Relaxed crystal structures

Mn5Ge (P21/m), relaxed in r2SCAN:
{"group": "P2_1/m", "cell": {"a": 9.368, "b": 4.409, "c": 9.544, "beta": 118.99}, "sites": [["Mn", "2e", 0.0081, 0.25, 0.3306], ["Mn", "2e", 0.0119, 0.25, 0.8345], ["Mn", "2e", 0.1775, 0.25, 0.6626], ["Mn", "2e", 0.3447, 0.25, 0.4975], ["Mn", "2e", 0.3447, 0.25, 0.9948], ["Mn", "2e", 0.5081, 0.25, 0.3328], ["Mn", "2e", 0.5145, 0.25, 0.8387], ["Mn", "2e", 0.6805, 0.25, 0.1747], ["Mn", "2e", 0.6807, 0.25, 0.6763], ["Mn", "2e", 0.8451, 0.25, 0.0043], ["Ge", "2e", 0.1729, 0.25, 0.1615], ["Ge", "2e", 0.8392, 0.25, 0.5052]]}
